Relaxed crystal structures

LaNi8P2 (C2/m), relaxed in r2SCAN:
{"group": "C2/m", "cell": {"a": 10.931, "b": 3.692, "c": 8.702, "beta": 128.53}, "sites": [["La", "2a", 0, 0, 0], ["Ni", "4i", 0.0396, 0, 0.3922], ["Ni", "4i", 0.2364, 0, 0.8848], ["Ni", "4i", 0.3178, 0, 0.6382], ["Ni", "4i", 0.3385, 0, 0.3702], ["P", "4i", 0.4257, 0, 0.2082]]}

NiIrP (P4/nmm), relaxed in r2SCAN:
{"group": "P4/nmm", "origin": 2, "cell": {"a": 3.869, "c": 5.268}, "sites": [["Ni", "2a", 0.75, 0.25, 0], ["Ir", "2b", 0.75, 0.25, 0.5], ["P", "2c", 0.25, 0.25, 0.2406]]}

NiSiP (P21/c), no spin, relaxed in r2SCAN:
{"group": "P2_1/c", "cell": {"a": 5.787, "b": 5.691, "c": 5.782, "beta": 122.3}, "sites": [["Ni", "4e", 0.2472, 0.0068, 0.2373], ["P", "4e", 0.3357, 0.3762, 0.1541], ["Si", "4e", 0.1596, 0.6339, 0.323]]}

Ni2SiP (Pnma), no spin, relaxed in r2SCAN:
{"group": "Pnma", "cell": {"a": 6.002, "b": 4.791, "c": 6.869}, "sites": [["Ni", "8d", 0.2365, 0.0012, 0.1251], ["Si", "4c", 0.43, 0.25, 0.8815], ["P", "4c", 0.4062, 0.25, 0.3706]]}

Ni3Si5P (Imm2), relaxed in r2SCAN:
{"group": "Imm2", "cell": {"a": 3.824, "b": 11.579, "c": 5.372}, "sites": [["Ni", "2a", 0, 0, 0], ["Ni", "4d", 0, 0.3339, 0.0023], ["P", "2b", 0, 0.5, 0.2485], ["Si", "2b", 0, 0.5, 0.7514], ["Si", "4d", 0, 0.1659, 0.25], ["Si", "4d", 0, 0.1717, 0.753]]}

NiIrP (F-43m), relaxed in r2SCAN:
{"group": "F-43m", "cell": {"a": 5.386}, "sites": [["Ni", "4a", 0, 0, 0], ["Ir", "4b", 0.5, 0.5, 0.5], ["P", "4c", 0.25, 0.25, 0.25]]}

WNiP (P-62m), relaxed in LDA:
{"group": "P-62m", "cell": {"a": 5.746, "c": 3.721}, "sites": [["Ni", "3f", 0.2516, 0, 0], ["W", "3g", 0.5848, 0, 0.5], ["P", "2c", "1/3", "2/3", 0], ["P", "1b", 0, 0, 0.5]]}

Ni4BP7 (R3), relaxed in LDA:
{"group": "R3", "cell": {"a": 7.471, "c": 9.246}, "sites": [["Ni", "3a", 0, 0, 0], ["Ni", "9b", 0.6763, 0.8388, 0.3383], ["B", "3a", 0, 0, 0.3954], ["P", "3a", 0, 0, 0.6021], ["P", "9b", 0.9127, 0.3229, 0.2069], ["P", "9b", 0.0897, 0.6733, 0.7979]]}

Ni2SiP3 (R-3), relaxed in LDA:
{"group": "R-3", "cell": {"a": 7.729, "c": 9.111}, "sites": [["Ni", "3a", 0, 0, 0], ["Ni", "9e", 0.5, 0, 0], ["Si", "6c", 0, 0, 0.3716], ["P", "18f", 0.9103, 0.322, 0.2048]]}

Ni4B2P (Pnma), relaxed in LDA:
{"group": "Pnma", "cell": {"a": 12.087, "b": 3.023, "c": 6.802}, "sites": [["Ni", "4c", 0.1414, 0.25, 0.9742], ["Ni", "4c", 0.4494, 0.25, 0.744], ["Ni", "4c", 0.1934, 0.25, 0.4055], ["Ni", "4c", 0.3848, 0.25, 0.1708], ["B", "4c", 0.4782, 0.25, 0.4373], ["B", "4c", 0.0329, 0.25, 0.485], ["P", "4c", 0.2605, 0.25, 0.6938]]}

Ni4Pt2P (P4/mmm), relaxed in r2SCAN:
{"group": "P4/mmm", "cell": {"a": 3.714, "c": 6.335}, "sites": [["Pt", "1a", 0, 0, 0], ["Pt", "1c", 0.5, 0.5, 0], ["Ni", "4i", 0, 0.5, 0.3009], ["P", "1b", 0, 0, 0.5]]}

Ni2PtP (Cmcm), relaxed in LDA:
{"group": "Cmcm", "cell": {"a": 3.449, "b": 8.157, "c": 6.519}, "sites": [["Ni", "8f", 0, 0.1465, 0.0548], ["Pt", "4c", 0, 0.4459, 0.25], ["P", "4c", 0, 0.7346, 0.25]]}

Ni6BP2 (I4/mmm), relaxed in r2SCAN:
{"group": "I4/mmm", "cell": {"a": 3.518, "c": 15.87}, "sites": [["B", "2a", 0, 0, 0], ["Ni", "8g", 0, 0.5, 0.0757], ["Ni", "4d", 0, 0.5, 0.25], ["P", "4e", 0, 0, 0.3377]]}

Ni6BP2 (P-6), relaxed in r2SCAN:
{"group": "P-6", "cell": {"a": 5.698, "c": 3.239}, "sites": [["Ni", "3j", 0.267, 0.0013, 0], ["Ni", "3k", 0.617, 0.0362, 0.5], ["P", "1b", 0, 0, 0.5], ["P", "1c", "1/3", "2/3", 0], ["B", "1e", "2/3", "1/3", 0]]}
